Relaxed structures from a DFT study of SiMe3(OMe) adsorbed on bare cubic TaN(100), distorted

They can include metastable forms and reference structures, such as a clean host or a free molecule. Learned potentials proposed many of the starting structures, and made any amorphous part.

A slab (C4H12N48OSiTa48), relaxed in r2SCAN+rVV10 with the first 32 atoms held:
114
Lattice="12.4087 0 0 0 12.4087 0 0 0 26" pbc="T T F"
N 0 0 5
N 3.102 0 5
N 6.204 0 5
N 9.306 0 5
Ta 1.551 1.551 5
Ta 4.653 1.551 5
Ta 7.755 1.551 5
Ta 10.858 1.551 5
N 0 3.102 5
N 3.102 3.102 5
N 6.204 3.102 5
N 9.306 3.102 5
Ta 1.551 4.653 5
Ta 4.653 4.653 5
Ta 7.755 4.653 5
Ta 10.858 4.653 5
N 0 6.204 5
N 3.102 6.204 5
N 6.204 6.204 5
N 9.306 6.204 5
Ta 1.551 7.755 5
Ta 4.653 7.755 5
Ta 7.755 7.755 5
Ta 10.858 7.755 5
N 0 9.306 5
N 3.102 9.306 5
N 6.204 9.306 5
N 9.306 9.306 5
Ta 1.551 10.858 5
Ta 4.653 10.858 5
Ta 7.755 10.858 5
Ta 10.858 10.858 5
N 4.591 1.369 7.093
N 10.843 1.378 7.143
N 1.604 1.739 7.1
N 7.764 1.717 7.145
Ta 9.449 3.103 7.115
N 1.598 4.473 7.1
N 7.762 4.474 7.132
N 10.85 4.822 7.144
N 4.652 4.854 7.093
Ta 9.165 6.201 7.122
N 4.652 7.545 7.075
N 10.85 7.58 7.145
N 1.601 7.927 7.101
N 7.758 7.924 7.123
Ta 9.447 9.299 7.116
N 1.604 10.662 7.104
N 4.59 11.034 7.106
N 10.844 11.022 7.142
Ta 9.157 12.403 7.11
Ta 3.322 3.127 7.161
Ta 6.049 3.105 7.218
Ta 12.324 3.099 7.224
Ta 0.155 6.202 7.187
Ta 2.909 6.198 7.171
Ta 3.317 9.279 7.161
Ta 6.055 9.305 7.214
Ta 12.326 9.302 7.226
N 7.765 10.681 7.155
Ta 0.143 12.405 7.188
Ta 2.876 12.405 7.159
Ta 6.285 12.402 7.223
Ta 6.321 6.191 7.277
Ta 7.628 1.427 9.244
Ta 4.778 1.454 9.207
Ta 1.423 1.629 9.221
Ta 10.983 1.664 9.243
Ta 10.984 4.533 9.242
Ta 1.411 4.558 9.218
Ta 7.665 4.755 9.236
Ta 7.683 7.66 9.227
Ta 1.411 7.844 9.219
Ta 4.741 7.753 9.204
Ta 10.986 7.864 9.242
Ta 10.981 10.735 9.242
Ta 1.429 10.774 9.223
Ta 4.778 10.953 9.227
Ta 4.741 4.688 9.285
N 3.058 6.203 9.343
Ta 7.622 10.979 9.254
N 9.297 12.405 9.345
N 3.064 -0.001 9.359
N 3.119 3.084 9.356
N 9.318 3.092 9.352
N 9.318 6.201 9.365
N 3.128 9.324 9.376
N 9.316 9.307 9.358
N 6.259 3.088 9.538
N 12.382 6.202 9.541
N 12.372 12.402 9.542
N 6.254 9.318 9.557
N 6.203 6.228 9.733
N 0.016 3.094 9.943
N 0.018 9.306 9.938
N 6.185 0.005 9.962
H 3.744 7.897 11.331
O 4.548 4.607 11.59
H 3.834 2.662 11.663
H 5.495 7.602 11.737
H 5.585 2.865 12.008
H 1.651 5.9 12.033
C 4.459 7.524 12.081
C 4.588 3.276 12.161
Si 4.036 5.814 12.687
C 2.205 5.618 12.934
H 4.359 8.226 12.916
H 4.364 3.309 13.227
H 1.932 4.59 13.185
H 1.854 6.261 13.747
H 6.048 5.42 14.075
C 4.983 5.566 14.276
H 4.635 4.73 14.884
H 4.887 6.468 14.885

A slab (C4H12N48OSiTa48), relaxed in r2SCAN+rVV10 with the first 32 atoms held:
114
Lattice="12.4087 0 0 0 12.4087 0 0 0 26" pbc="T T F"
N 0 0 5
N 3.102 0 5
N 6.204 0 5
N 9.306 0 5
Ta 1.551 1.551 5
Ta 4.653 1.551 5
Ta 7.755 1.551 5
Ta 10.858 1.551 5
N 0 3.102 5
N 3.102 3.102 5
N 6.204 3.102 5
N 9.306 3.102 5
Ta 1.551 4.653 5
Ta 4.653 4.653 5
Ta 7.755 4.653 5
Ta 10.858 4.653 5
N 0 6.204 5
N 3.102 6.204 5
N 6.204 6.204 5
N 9.306 6.204 5
Ta 1.551 7.755 5
Ta 4.653 7.755 5
Ta 7.755 7.755 5
Ta 10.858 7.755 5
N 0 9.306 5
N 3.102 9.306 5
N 6.204 9.306 5
N 9.306 9.306 5
Ta 1.551 10.858 5
Ta 4.653 10.858 5
Ta 7.755 10.858 5
Ta 10.858 10.858 5
Ta 9.166 0.008 7.116
N 4.603 1.379 7.101
N 10.855 1.382 7.123
N 7.762 1.726 7.145
N 1.551 1.762 7.075
Ta 9.447 3.104 7.122
N 1.551 4.452 7.092
N 7.763 4.484 7.144
N 4.606 4.833 7.101
N 10.85 4.832 7.131
Ta 9.163 6.203 7.115
N 4.6 7.567 7.1
N 10.848 7.589 7.145
N 1.613 7.937 7.093
N 7.769 7.929 7.143
Ta 9.456 9.312 7.109
N 1.614 10.68 7.106
N 7.769 10.693 7.141
N 4.599 11.053 7.104
Ta 0.149 0.002 7.214
Ta 2.886 0.028 7.162
Ta 6.286 0.004 7.227
Ta 3.294 3.109 7.172
Ta 6.049 3.104 7.187
Ta 0.154 6.201 7.218
Ta 2.882 6.178 7.161
Ta 6.289 6.206 7.224
Ta 3.328 9.31 7.159
Ta 6.061 9.309 7.187
Ta 12.328 9.313 7.222
N 10.847 11.033 7.155
Ta 12.291 3.115 7.278
Ta 7.627 1.442 9.242
Ta 4.794 1.462 9.22
Ta 1.463 1.552 9.205
Ta 10.929 1.645 9.227
Ta 10.947 4.551 9.236
Ta 4.792 4.748 9.218
Ta 7.628 4.772 9.242
Ta 7.63 7.643 9.242
Ta 4.78 7.677 9.22
Ta 1.426 7.852 9.207
Ta 10.985 7.879 9.244
Ta 1.425 10.761 9.227
Ta 4.775 10.942 9.223
Ta 7.632 10.98 9.241
N 3.145 3.103 9.343
Ta 1.462 4.619 9.285
N 9.315 9.31 9.345
Ta 10.99 10.736 9.253
N 9.294 3.105 9.365
N 3.084 6.222 9.357
N 9.293 6.213 9.352
N 3.139 9.307 9.359
N 3.076 12.39 9.376
N 9.296 12.407 9.358
N 6.23 3.104 9.541
N 12.352 6.218 9.539
N 6.24 9.312 9.541
N 12.358 12.396 9.557
N 0.001 3.079 9.73
N 6.186 0.001 9.938
N 6.187 6.213 9.942
N 0.019 9.301 9.962
H 2.465 1.415 11.329
O 1.652 4.697 11.591
H 0.708 1.698 11.717
H 2.373 6.64 11.666
H 0.621 6.444 12.009
C 1.74 1.779 12.073
H 4.537 3.42 12.064
C 1.617 6.028 12.163
Si 2.146 3.487 12.692
H 1.832 1.071 12.903
C 3.973 3.686 12.964
H 4.241 4.712 13.232
H 1.837 5.994 13.23
H 4.32 3.033 13.77
H 0.109 3.862 14.043
C 1.171 3.73 14.265
H 1.267 2.83 14.878
H 1.499 4.572 14.875

A slab (C4H12N48OSiTa48), relaxed in r2SCAN+rVV10 with the first 32 atoms held:
114
Lattice="12.4087 0 0 0 12.4087 0 0 0 26" pbc="T T F"
N 0 0 5
N 3.102 0 5
N 6.204 0 5
N 9.306 0 5
Ta 1.551 1.551 5
Ta 4.653 1.551 5
Ta 7.755 1.551 5
Ta 10.858 1.551 5
N 0 3.102 5
N 3.102 3.102 5
N 6.204 3.102 5
N 9.306 3.102 5
Ta 1.551 4.653 5
Ta 4.653 4.653 5
Ta 7.755 4.653 5
Ta 10.858 4.653 5
N 0 6.204 5
N 3.102 6.204 5
N 6.204 6.204 5
N 9.306 6.204 5
Ta 1.551 7.755 5
Ta 4.653 7.755 5
Ta 7.755 7.755 5
Ta 10.858 7.755 5
N 0 9.306 5
N 3.102 9.306 5
N 6.204 9.306 5
N 9.306 9.306 5
Ta 1.551 10.858 5
Ta 4.653 10.858 5
Ta 7.755 10.858 5
Ta 10.858 10.858 5
Ta 2.893 0.024 7.147
N 4.595 1.381 7.112
N 10.827 1.379 7.124
N 7.771 1.725 7.146
N 1.552 1.761 7.103
Ta 9.445 3.122 7.136
N 1.532 4.45 7.084
N 7.75 4.48 7.144
N 4.612 4.83 7.091
N 10.864 4.843 7.097
Ta 9.153 6.195 7.113
N 4.595 7.562 7.104
N 10.835 7.597 7.135
N 1.621 7.939 7.102
N 7.778 7.928 7.146
Ta 9.456 9.328 7.114
N 1.609 10.683 7.108
N 7.751 10.683 7.141
N 4.603 11.05 7.105
Ta 9.148 12.4 7.113
Ta 0.132 0.007 7.212
Ta 6.281 0.004 7.227
Ta 3.284 3.111 7.167
Ta 6.049 3.097 7.191
Ta 0.155 6.214 7.219
Ta 2.886 6.172 7.174
Ta 6.288 6.208 7.223
Ta 3.326 9.307 7.155
Ta 6.06 9.302 7.19
Ta 12.332 9.317 7.223
N 10.852 11.04 7.15
Ta 12.272 3.111 7.273
Ta 7.622 1.436 9.246
Ta 1.474 1.494 9.206
Ta 4.776 1.463 9.228
Ta 10.939 1.61 9.212
Ta 10.932 4.55 9.213
Ta 4.783 4.735 9.206
Ta 7.614 4.77 9.245
Ta 7.619 7.64 9.245
Ta 4.768 7.673 9.222
Ta 1.427 7.859 9.221
Ta 10.983 7.898 9.237
Ta 1.428 10.794 9.229
Ta 10.978 10.762 9.248
Ta 4.761 10.941 9.225
Ta 7.627 10.971 9.241
N 3.131 3.094 9.334
Ta 1.469 4.678 9.271
N 9.287 6.208 9.342
N 9.31 9.315 9.347
N 9.284 3.085 9.358
N 3.078 6.237 9.386
N 3.134 9.313 9.355
N 3.067 12.387 9.409
N 9.294 12.403 9.361
N 6.223 3.097 9.543
N 12.349 6.245 9.517
N 6.231 9.309 9.544
N 0.069 3.053 9.637
N 12.365 12.403 9.62
N 6.178 6.206 9.944
N 0.016 9.317 9.941
N 6.182 12.402 9.937
H 10.774 3.794 11.448
H 10.915 5.618 11.494
O 1.582 4.72 11.57
H 3.507 3.968 11.658
H 3.354 5.738 11.934
C 11.063 4.678 12.039
C 2.918 4.759 12.129
H 0.438 2.078 12.743
Si 0.366 4.531 12.755
H 10.337 4.699 12.859
H 2.889 4.577 13.204
C 0.578 2.846 13.509
H 0.524 6.884 13.451
H 1.56 2.695 13.961
C 0.579 5.924 13.972
H 12.236 2.68 14.286
H 1.519 5.895 14.525
H 12.177 5.901 14.704

A slab (C4H12N48OSiTa48), relaxed in r2SCAN+rVV10 with the first 32 atoms held:
114
Lattice="12.4087 0 0 0 12.4087 0 0 0 26" pbc="T T F"
N 0 0 5
N 3.102 0 5
N 6.204 0 5
N 9.306 0 5
Ta 1.551 1.551 5
Ta 4.653 1.551 5
Ta 7.755 1.551 5
Ta 10.858 1.551 5
N 0 3.102 5
N 3.102 3.102 5
N 6.204 3.102 5
N 9.306 3.102 5
Ta 1.551 4.653 5
Ta 4.653 4.653 5
Ta 7.755 4.653 5
Ta 10.858 4.653 5
N 0 6.204 5
N 3.102 6.204 5
N 6.204 6.204 5
N 9.306 6.204 5
Ta 1.551 7.755 5
Ta 4.653 7.755 5
Ta 7.755 7.755 5
Ta 10.858 7.755 5
N 0 9.306 5
N 3.102 9.306 5
N 6.204 9.306 5
N 9.306 9.306 5
Ta 1.551 10.858 5
Ta 4.653 10.858 5
Ta 7.755 10.858 5
Ta 10.858 10.858 5
N 4.582 1.375 7.1
N 10.832 1.383 7.146
N 1.613 1.748 7.107
N 7.775 1.715 7.142
Ta 9.453 3.119 7.118
N 1.589 4.483 7.103
N 7.748 4.475 7.117
N 10.867 4.83 7.127
N 4.675 4.867 7.071
Ta 9.162 6.187 7.133
N 4.65 7.55 7.103
N 10.84 7.586 7.143
N 1.609 7.931 7.11
N 7.789 7.933 7.129
Ta 3.312 9.288 7.143
Ta 9.466 9.32 7.113
N 1.599 10.67 7.104
N 4.596 11.036 7.107
N 10.86 11.037 7.142
Ta 9.154 12.392 7.114
Ta 0.14 0.009 7.189
Ta 2.878 0.004 7.157
Ta 3.311 3.14 7.171
Ta 6.059 3.1 7.221
Ta 12.33 3.097 7.22
Ta 0.156 6.215 7.189
Ta 2.916 6.201 7.165
Ta 6.071 9.303 7.211
Ta 12.328 9.305 7.226
N 7.76 10.679 7.15
Ta 6.282 12.403 7.222
Ta 6.356 6.201 7.278
Ta 4.776 1.435 9.219
Ta 7.629 1.41 9.246
Ta 1.438 1.637 9.226
Ta 10.994 1.66 9.243
Ta 11 4.534 9.219
Ta 1.424 4.568 9.222
Ta 4.712 4.621 9.201
Ta 7.667 7.681 9.219
Ta 1.429 7.835 9.225
Ta 4.734 7.808 9.203
Ta 10.991 7.875 9.242
Ta 10.989 10.747 9.242
Ta 1.444 10.773 9.224
Ta 4.779 10.922 9.228
Ta 7.635 10.96 9.248
N 9.324 3.095 9.342
Ta 7.662 4.753 9.29
N 3.067 6.211 9.342
N 9.325 6.217 9.346
N 9.305 12.403 9.347
N 3.126 3.07 9.4
N 3.138 9.327 9.403
N 9.322 9.315 9.356
N 3.071 12.402 9.357
N 12.385 -0.001 9.547
N 6.25 3.061 9.521
N 12.387 6.207 9.542
N 6.11 6.248 9.64
N 6.25 9.313 9.608
N 0.018 3.1 9.944
N 0.022 9.312 9.932
N 6.187 12.399 9.951
H 4.683 3.684 11.396
H 4.581 5.506 11.521
O 7.767 4.745 11.587
H 9.689 5.493 11.707
H 9.544 3.716 11.921
C 4.839 4.569 12.029
C 9.102 4.686 12.15
H 4.104 4.461 12.833
Si 6.545 4.601 12.772
H 6.789 2.163 12.949
H 9.067 4.827 13.231
H 6.557 7.005 13.274
C 6.835 2.994 13.66
C 6.671 6.097 13.872
H 7.797 2.946 14.171
H 6.055 2.83 14.408
H 7.612 6.169 14.418
H 5.864 6.084 14.61

A slab (C4H12N48OSiTa48), relaxed in r2SCAN+rVV10 with the first 32 atoms held:
114
Lattice="12.4087 0 0 0 12.4087 0 0 0 26" pbc="T T F"
N 0 0 5
N 3.102 0 5
N 6.204 0 5
N 9.306 0 5
Ta 1.551 1.551 5
Ta 4.653 1.551 5
Ta 7.755 1.551 5
Ta 10.858 1.551 5
N 0 3.102 5
N 3.102 3.102 5
N 6.204 3.102 5
N 9.306 3.102 5
Ta 1.551 4.653 5
Ta 4.653 4.653 5
Ta 7.755 4.653 5
Ta 10.858 4.653 5
N 0 6.204 5
N 3.102 6.204 5
N 6.204 6.204 5
N 9.306 6.204 5
Ta 1.551 7.755 5
Ta 4.653 7.755 5
Ta 7.755 7.755 5
Ta 10.858 7.755 5
N 0 9.306 5
N 3.102 9.306 5
N 6.204 9.306 5
N 9.306 9.306 5
Ta 1.551 10.858 5
Ta 4.653 10.858 5
Ta 7.755 10.858 5
Ta 10.858 10.858 5
N 4.629 1.357 7.093
N 10.829 1.397 7.146
N 1.582 1.743 7.093
N 7.773 1.714 7.125
Ta 9.436 3.14 7.111
N 1.597 4.464 7.104
N 4.579 4.824 7.124
N 10.867 4.841 7.131
Ta 9.163 6.196 7.111
N 4.59 7.585 7.098
N 10.847 7.595 7.147
N 7.757 7.907 7.15
N 1.6 7.958 7.1
Ta 3.308 9.343 7.14
Ta 9.447 9.323 7.114
N 1.583 10.694 7.098
N 10.864 11.032 7.141
N 4.617 11.056 7.109
Ta 9.167 12.386 7.112
Ta 0.146 0.014 7.205
Ta 2.899 0.015 7.165
Ta 3.31 3.076 7.156
Ta 6.049 3.121 7.185
Ta 12.316 3.106 7.23
N 7.747 4.512 7.176
Ta 0.152 6.215 7.193
Ta 2.879 6.211 7.164
Ta 6.053 9.304 7.202
Ta 12.317 9.308 7.235
N 7.758 10.673 7.16
Ta 6.304 12.395 7.236
Ta 6.283 6.178 7.261
Ta 7.625 1.421 9.225
Ta 4.752 1.46 9.206
Ta 1.438 1.616 9.213
Ta 10.987 1.664 9.24
Ta 10.986 4.549 9.225
Ta 1.437 4.582 9.22
Ta 4.815 4.781 9.247
Ta 7.625 7.625 9.249
Ta 4.751 7.696 9.222
Ta 1.423 7.835 9.22
Ta 10.981 7.869 9.242
Ta 10.972 10.746 9.236
Ta 1.426 10.798 9.218
Ta 4.764 10.933 9.222
N 3.144 3.123 9.339
N 9.312 3.104 9.313
N 9.328 6.219 9.31
N 3.126 9.301 9.336
N 9.307 9.294 9.344
Ta 7.623 10.962 9.254
N 3.063 6.206 9.367
N 3.058 12.404 9.394
N 9.296 12.406 9.354
N 6.213 3.08 9.473
Ta 7.675 4.74 9.479
N 12.367 0.007 9.561
N 12.378 6.209 9.553
N 6.24 9.315 9.555
N 6.172 0.001 9.907
N 0.031 3.101 9.897
N 0.025 9.316 9.906
N 6.121 6.333 10.283
O 7.87 4.568 11.413
H 3.544 7.628 11.73
H 4.836 8.835 11.948
H 7.816 2.586 12.014
Si 5.814 6.492 12.023
H 9.407 3.366 12.11
H 4.059 4.744 12.11
C 8.33 3.538 12.233
C 4.496 7.834 12.233
H 5.642 4.035 12.486
C 5.012 4.912 12.632
H 7.579 8.098 12.618
H 8.142 6.444 12.916
C 7.285 7.11 12.991
H 8.134 3.787 13.283
H 4.257 7.883 13.302
H 4.76 4.985 13.694
H 7.023 7.238 14.046

A slab (C4H12N48OSiTa48), relaxed in rev-vdW-DF2 with the first 32 atoms held:
114
Lattice="12.4534 0 0 0 12.4534 0 0 0 26.0936" pbc="T T F"
N 0 0 5.018
N 3.113 0 5.018
N 6.226 0 5.018
N 9.339 0 5.018
Ta 1.557 1.557 5.018
Ta 4.67 1.557 5.018
Ta 7.783 1.557 5.018
Ta 10.897 1.557 5.018
N 0 3.113 5.018
N 3.113 3.113 5.018
N 6.226 3.113 5.018
N 9.339 3.113 5.018
Ta 1.557 4.67 5.018
Ta 4.67 4.67 5.018
Ta 7.783 4.67 5.018
Ta 10.897 4.67 5.018
N 0 6.226 5.018
N 3.113 6.226 5.018
N 6.226 6.226 5.018
N 9.339 6.226 5.018
Ta 1.557 7.783 5.018
Ta 4.67 7.783 5.018
Ta 7.783 7.783 5.018
Ta 10.897 7.783 5.018
N 0 9.339 5.018
N 3.113 9.339 5.018
N 6.226 9.339 5.018
N 9.339 9.339 5.018
Ta 1.557 10.897 5.018
Ta 4.67 10.897 5.018
Ta 7.783 10.897 5.018
Ta 10.897 10.897 5.018
N 4.64 1.385 7.146
N 1.565 1.751 7.115
N 1.563 4.486 7.13
N 4.647 4.85 7.148
N 4.644 7.602 7.146
N 1.597 7.961 7.135
N 1.596 10.722 7.15
N 4.643 11.083 7.148
Ta 0.139 0.002 7.246
Ta 2.927 0.012 7.184
Ta 9.207 0.005 7.165
N 10.899 1.392 7.15
N 7.796 1.727 7.164
Ta 3.292 3.123 7.185
Ta 6.098 3.115 7.23
Ta 9.484 3.117 7.168
N 7.795 4.504 7.164
N 10.896 4.844 7.156
Ta 2.925 6.213 7.188
Ta 9.206 6.225 7.164
N 10.892 7.621 7.167
N 7.795 7.949 7.165
Ta 3.307 9.343 7.181
Ta 6.099 9.342 7.234
Ta 9.482 9.344 7.154
N 7.793 10.737 7.164
N 10.891 11.066 7.175
Ta 6.325 0.006 7.258
Ta 12.344 3.127 7.286
Ta 0.146 6.221 7.251
Ta 6.328 6.225 7.258
Ta 12.361 9.347 7.25
Ta 1.484 1.546 9.247
Ta 1.464 7.848 9.245
Ta 4.787 1.538 9.265
Ta 7.695 1.484 9.273
Ta 10.951 1.631 9.268
Ta 1.485 4.647 9.331
Ta 10.964 4.588 9.276
Ta 4.781 4.693 9.266
Ta 7.696 4.752 9.274
Ta 7.693 7.707 9.274
Ta 4.766 7.769 9.263
Ta 10.999 7.879 9.279
Ta 1.463 10.835 9.27
Ta 11.003 10.801 9.287
Ta 4.76 10.92 9.265
Ta 7.693 10.983 9.274
N 3.161 3.111 9.406
N 9.325 3.115 9.433
N 3.098 6.239 9.405
N 9.343 6.238 9.416
N 3.153 9.342 9.44
N 9.339 9.343 9.412
N 3.092 12.441 9.416
N 9.345 12.448 9.421
N 6.262 3.116 9.626
N 12.411 6.239 9.574
N 6.263 9.346 9.617
N 12.414 12.44 9.592
N 0.001 3.095 9.703
N 6.198 0 9.789
N 6.197 6.234 9.788
N 0.026 9.337 9.862
H 2.585 1.638 11.443
H 0.751 1.51 11.593
O 1.637 4.717 11.647
H 2.391 6.652 11.77
H 0.607 6.494 12.04
C 1.701 1.771 12.095
C 1.594 6.05 12.232
Si 1.661 3.48 12.85
H 1.822 1.023 12.898
H 11.674 3.58 13.216
H 4.109 3.657 13.164
H 1.773 6.004 13.315
C 3.235 3.708 13.834
C 0.105 3.667 13.867
H 0.043 4.626 14.4
H 3.285 4.658 14.384
H 0.048 2.863 14.618
H 3.332 2.895 14.57

A slab (C4H12N48OSiTa48), relaxed in vdW-DF2 with the first 32 atoms held:
114
Lattice="12.7711 0 0 0 12.7711 0 0 0 26.7592" pbc="T T F"
N 0 0 5.146
N 3.193 0 5.146
N 6.385 0 5.146
N 9.578 0 5.146
Ta 1.596 1.596 5.146
Ta 4.789 1.596 5.146
Ta 7.981 1.596 5.146
Ta 11.175 1.596 5.146
N 0 3.193 5.146
N 3.193 3.193 5.146
N 6.385 3.193 5.146
N 9.578 3.193 5.146
Ta 1.596 4.789 5.146
Ta 4.789 4.789 5.146
Ta 7.981 4.789 5.146
Ta 11.175 4.789 5.146
N 0 6.385 5.146
N 3.193 6.385 5.146
N 6.385 6.385 5.146
N 9.578 6.385 5.146
Ta 1.596 7.981 5.146
Ta 4.789 7.981 5.146
Ta 7.981 7.981 5.146
Ta 11.175 7.981 5.146
N 0 9.578 5.146
N 3.193 9.578 5.146
N 6.385 9.578 5.146
N 9.578 9.578 5.146
Ta 1.596 11.175 5.146
Ta 4.789 11.175 5.146
Ta 7.981 11.175 5.146
Ta 11.175 11.175 5.146
N 4.725 1.397 7.32
N 11.117 1.479 7.332
N 1.654 1.812 7.31
Ta 9.673 3.304 7.328
N 1.635 4.609 7.342
N 4.743 4.955 7.325
Ta 9.496 6.278 7.329
N 4.726 7.772 7.319
N 1.659 8.179 7.309
Ta 9.646 9.714 7.333
N 1.651 11.006 7.33
N 4.737 11.346 7.328
Ta 9.504 12.633 7.331
Ta 0.181 0.03 7.41
Ta 2.953 0.013 7.376
N 8.044 1.692 7.354
Ta 3.432 3.185 7.388
Ta 6.212 3.163 7.404
N 7.915 4.62 7.384
N 11.245 4.969 7.39
Ta 0.186 6.402 7.425
Ta 2.95 6.381 7.384
N 11.123 7.895 7.35
N 8.029 8.095 7.357
Ta 6.201 9.548 7.405
Ta 3.436 9.565 7.376
N 7.88 11.015 7.384
N 11.266 11.338 7.388
Ta 12.715 3.229 7.501
Ta 6.442 6.371 7.504
Ta 12.716 9.605 7.503
Ta 6.434 12.759 7.509
Ta 7.844 1.437 9.541
Ta 4.955 1.467 9.543
Ta 1.444 1.715 9.507
Ta 11.311 1.749 9.532
Ta 4.958 4.892 9.545
Ta 7.842 7.832 9.544
Ta 4.947 7.856 9.543
Ta 1.442 8.132 9.512
Ta 11.313 8.142 9.537
Ta 4.932 11.273 9.549
N 3.182 0.001 9.587
N 3.215 3.192 9.588
N 9.622 3.201 9.601
Ta 11.337 4.643 9.588
Ta 1.474 4.685 9.638
Ta 7.851 4.931 9.569
N 3.198 6.374 9.579
N 9.545 6.397 9.598
N 3.205 9.582 9.591
N 9.602 9.585 9.603
Ta 11.318 11.038 9.578
Ta 1.45 11.074 9.55
Ta 7.84 11.308 9.572
N 9.548 12.765 9.601
N 12.73 0.011 9.791
N 6.434 3.174 9.789
N 12.721 6.414 9.787
N 6.417 9.565 9.796
N 12.727 3.154 10.316
N 6.375 6.38 10.296
N 0.015 9.587 10.304
N 6.37 12.761 10.294
H 2.651 1.686 11.932
H 2.333 6.877 11.968
O 1.764 4.865 12.056
H 0.937 1.674 12.459
H 0.63 6.587 12.457
C 1.662 6.255 12.559
C 1.959 1.932 12.744
H 4.58 3.863 13.058
Si 2.11 3.714 13.318
H 2.239 1.286 13.585
H 1.968 6.311 13.603
C 3.879 4.047 13.878
H 4.032 5.074 14.22
H 12.601 3.899 14.295
H 4.15 3.379 14.702
C 0.846 3.979 14.694
H 0.935 4.943 15.2
H 0.965 3.199 15.452

A slab (C4H12N48OSiTa48), relaxed in rev-vdW-DF2 with the first 32 atoms held:
114
Lattice="12.4534 0 0 0 12.4534 0 0 0 26.0936" pbc="T T F"
N 0 0 5.018
N 3.113 0 5.018
N 6.226 0 5.018
N 9.339 0 5.018
Ta 1.557 1.557 5.018
Ta 4.67 1.557 5.018
Ta 7.783 1.557 5.018
Ta 10.897 1.557 5.018
N 0 3.113 5.018
N 3.113 3.113 5.018
N 6.226 3.113 5.018
N 9.339 3.113 5.018
Ta 1.557 4.67 5.018
Ta 4.67 4.67 5.018
Ta 7.783 4.67 5.018
Ta 10.897 4.67 5.018
N 0 6.226 5.018
N 3.113 6.226 5.018
N 6.226 6.226 5.018
N 9.339 6.226 5.018
Ta 1.557 7.783 5.018
Ta 4.67 7.783 5.018
Ta 7.783 7.783 5.018
Ta 10.897 7.783 5.018
N 0 9.339 5.018
N 3.113 9.339 5.018
N 6.226 9.339 5.018
N 9.339 9.339 5.018
Ta 1.557 10.897 5.018
Ta 4.67 10.897 5.018
Ta 7.783 10.897 5.018
Ta 10.897 10.897 5.018
N 4.688 1.384 7.136
N 10.867 1.398 7.15
N 7.797 1.737 7.146
N 10.886 4.853 7.137
N 4.618 7.641 7.131
N 4.672 11.079 7.149
N 10.873 11.062 7.143
Ta 2.973 0.012 7.187
N 1.558 1.727 7.162
Ta 3.279 3.079 7.172
Ta 6.106 3.144 7.217
Ta 9.497 3.127 7.167
Ta 12.332 3.11 7.239
N 1.583 4.483 7.158
N 7.795 4.525 7.202
N 4.608 4.818 7.157
Ta 2.947 6.231 7.192
Ta 9.171 6.226 7.154
N 10.889 7.61 7.151
N 7.787 7.941 7.183
N 1.581 7.975 7.155
Ta 6.101 9.337 7.237
Ta 9.503 9.337 7.169
Ta 12.337 9.347 7.242
Ta 3.274 9.384 7.159
N 1.565 10.747 7.168
N 7.804 10.71 7.171
Ta 9.19 12.45 7.175
Ta 0.098 0.007 7.254
Ta 0.119 6.229 7.256
Ta 6.303 6.207 7.264
Ta 6.347 12.446 7.262
Ta 4.725 1.506 9.248
Ta 10.983 4.663 9.24
Ta 1.46 1.48 9.28
Ta 7.688 1.452 9.259
Ta 10.998 1.522 9.267
N 9.35 3.116 9.347
Ta 1.476 4.733 9.27
Ta 4.796 4.789 9.29
Ta 1.471 7.724 9.269
Ta 4.744 7.731 9.263
Ta 7.653 7.67 9.296
Ta 10.983 7.806 9.256
Ta 4.751 10.926 9.262
Ta 10.984 10.917 9.26
Ta 1.455 10.977 9.287
Ta 7.694 10.965 9.282
N 3.154 3.133 9.355
N 9.354 6.246 9.389
N 3.132 9.335 9.358
N 9.349 9.325 9.381
N 6.22 3.089 9.514
Ta 7.707 4.724 9.51
N 3.089 6.227 9.495
N 3.095 12.444 9.5
N 9.337 12.452 9.47
N 0.036 3.11 9.626
N 0.037 9.349 9.638
N 6.252 9.344 9.597
N 12.413 6.231 9.729
N 12.426 0.001 9.839
N 6.195 12.447 9.791
N 6.122 6.352 10.319
O 7.906 4.565 11.449
H 3.602 7.724 11.871
H 4.923 8.924 12.049
H 7.922 2.592 12.115
Si 5.883 6.559 12.083
H 9.502 3.428 12.152
C 8.415 3.573 12.296
C 4.58 7.919 12.343
H 4.1 4.855 12.413
H 7.696 8.194 12.54
H 5.707 4.101 12.615
C 5.117 5.004 12.816
H 8.282 6.531 12.828
C 7.423 7.203 12.945
H 8.233 3.853 13.349
H 4.382 7.96 13.43
H 5.007 5.111 13.908
H 7.224 7.346 14.02
